Relaxed structures: YOI on HfSSe

In the stack, the two sheets are strained by up to about 3% to share a cell.

The stack (Hf15I24O24S15Se15Y24), relaxed in r2SCAN+rVV10:
117
Lattice="11.0767 0 0 -5.5383 16.305 0 0 0 26.636" pbc="T T F"
S 1.847 1.094 7.023
S 5.532 1.098 7.016
S 9.237 1.098 7.013
S 0.004 4.356 7.018
S 3.69 4.355 7.019
S 7.384 4.362 7.015
S -1.845 7.62 7.02
S 1.846 7.613 7.015
S 5.538 7.619 7.02
S -3.692 10.881 7.024
S -0.004 10.877 7.017
S 3.698 10.877 7.013
S -1.85 14.14 7.023
S 1.845 14.14 7.009
S 5.545 14.14 7.02
Hf 1.846 3.256 8.39
Hf 5.538 3.26 8.382
Hf 9.231 3.26 8.379
Hf 0.001 6.518 8.386
Hf 3.692 6.517 8.385
Hf 7.384 6.52 8.383
Hf -1.845 9.78 8.388
Hf 1.846 9.776 8.376
Hf 5.538 9.78 8.387
Hf -3.692 13.04 8.393
Hf 0 13.04 8.38
Hf 3.692 13.04 8.376
Hf -5.538 16.303 8.388
Hf -1.846 16.302 8.391
Hf 1.846 16.303 8.371
Se -0.004 2.166 9.98
Se 3.696 2.165 9.983
Se 7.386 2.171 9.957
Se 1.848 5.42 9.978
Se 5.541 5.43 9.974
Se 9.228 5.432 9.972
Se 0.005 8.684 9.973
Se 3.689 8.682 9.97
Se 7.384 8.693 9.98
Se -1.841 11.95 9.983
Se 1.848 11.943 9.955
Se 5.533 11.95 9.98
Se -3.693 15.211 9.989
Se 0.009 15.211 9.967
Se 3.684 15.211 9.96
I 1.697 1.526 13.617
I 7.23 1.514 13.642
I -1.069 4.237 13.622
I 4.458 4.242 13.619
I 1.694 6.975 13.618
I 7.233 6.955 13.618
I -1.081 9.686 13.623
I 4.47 9.691 13.627
I -3.841 12.399 13.621
I 1.692 12.409 13.647
I -1.088 15.114 13.633
I 4.477 15.114 13.641
Y 4.462 1.529 15.537
Y 10.004 1.529 15.538
Y 1.695 4.246 15.535
Y 7.232 4.247 15.537
Y -1.075 6.965 15.535
Y 4.464 6.964 15.535
Y 1.694 9.682 15.538
Y 7.233 9.683 15.536
Y -1.077 12.4 15.538
Y 4.466 12.4 15.539
Y -3.843 15.117 15.537
Y 1.694 15.117 15.541
O 0.311 0.172 16.643
O 3.078 0.172 16.643
O 5.847 0.172 16.644
O 8.618 0.172 16.644
O 0.311 2.889 16.642
O 3.078 2.889 16.642
O 5.847 2.89 16.641
O 8.617 2.89 16.642
O 0.31 5.607 16.64
O 3.079 5.607 16.64
O 5.848 5.607 16.641
O 8.617 5.607 16.641
O -2.46 8.324 16.641
O 0.309 8.324 16.642
O 3.079 8.324 16.642
O 5.848 8.324 16.641
O -2.46 11.041 16.643
O 0.309 11.041 16.643
O 3.079 11.041 16.643
O 5.849 11.041 16.643
O -2.46 13.759 16.644
O 0.308 13.759 16.644
O 3.08 13.759 16.645
O 5.849 13.758 16.644
Y 1.694 1.529 17.748
Y 7.232 1.53 17.746
Y -1.075 4.247 17.746
Y 4.463 4.247 17.747
Y 1.694 6.964 17.746
Y 7.233 6.965 17.747
Y -1.075 9.682 17.747
Y 4.464 9.682 17.747
Y -3.844 12.4 17.748
Y 1.694 12.399 17.747
Y -1.076 15.117 17.748
Y 4.464 15.117 17.747
I 4.464 1.529 19.657
I 10.002 1.528 19.657
I 1.695 4.246 19.657
I 7.233 4.246 19.657
I -1.075 6.963 19.657
I 4.464 6.963 19.657
I 1.695 9.68 19.657
I 7.233 9.68 19.657
I -1.074 12.398 19.658
I 4.464 12.398 19.658
I -3.844 15.116 19.658
I 1.695 15.116 19.658
